Tetragonal NbMoF6 from first principles

NbMoF6 was modelled from VMoF6 (Fm-3m; itself a constructed crystal) by rearranging the V and Mo atoms into a pattern of space group P4/mmm, then replacing V by Nb.

How was it computed?
We optimised the atoms and lattice with plane-wave r2SCAN in VASP, keeping the symmetry. For comparison we relaxed it with the machine-learned potential PET-OMat-S.

Computing times, on virtual CPUs of a shared AMD EPYC server
Method | k-points | One run
r2SCAN (VASP) | 7×7×9 | 3.4 min on 16 CPUs
MS-B86bl (VASP) | 7×7×9 | 5.4 min on 8 CPUs
PET-OMat-S | n/a | under 1 s on 1 CPU
One run is the wall time to compute the 8-atom cell from scratch, at fixed geometry with those k-points, plus any analysis of its bands, orbitals and charges, which differs between methods.

A machine-learned potential finds that this structure, once disturbed, distorts and gains at least 15 meV per atom. r2SCAN tends to overstate a metal's moments. r2SCAN often misses the gap of magnetic compounds like this one. The spins were started parallel, and another order may lie lower.

Where are the atoms?
The crystal is tetragonal (P4/mmm). Its primitive cell in POSCAR format:
NbMoF6
1.0
4.122 -4.122 0
4.122 4.122 0
0 0 4.0948
F Nb Mo
6 1 1
Direct
0.7461 0.7461 0
0.2493 0.2493 0
0.2493 0.7461 0
0.7461 0.2493 0
0.9977 0.9977 0.5
0.4977 0.4977 0.5
0.9977 0.9977 0
0.4977 0.4977 0

What does the calculation predict?
Formation energy (eV/atom): r2SCAN gives −2.775
Spin moment per atom (μB): r2SCAN gives 0.12
Volume per atom (Å³): r2SCAN gives 17.39, PET-OMat-S gives 18.35
Bulk modulus (GPa): PET-OMat-S gives 85

It has no band gap in r2SCAN, and the states at the Fermi level are mainly Nb d. Local-orbital vdW-DF-cx in the program SIESTA disagrees on the spin moment per atom, giving 0.42 μB. r2SCAN in the program GPAW has no result, as it didn't converge within the allowed steps. The hybrid HSE06 in the program VASP has no result, as it failed a test of convergence.

What is known of its stability?
At 0 K, PET-OMat-S finds it unstable, with imaginary vibration at the zone centre (down to 28i cm⁻¹).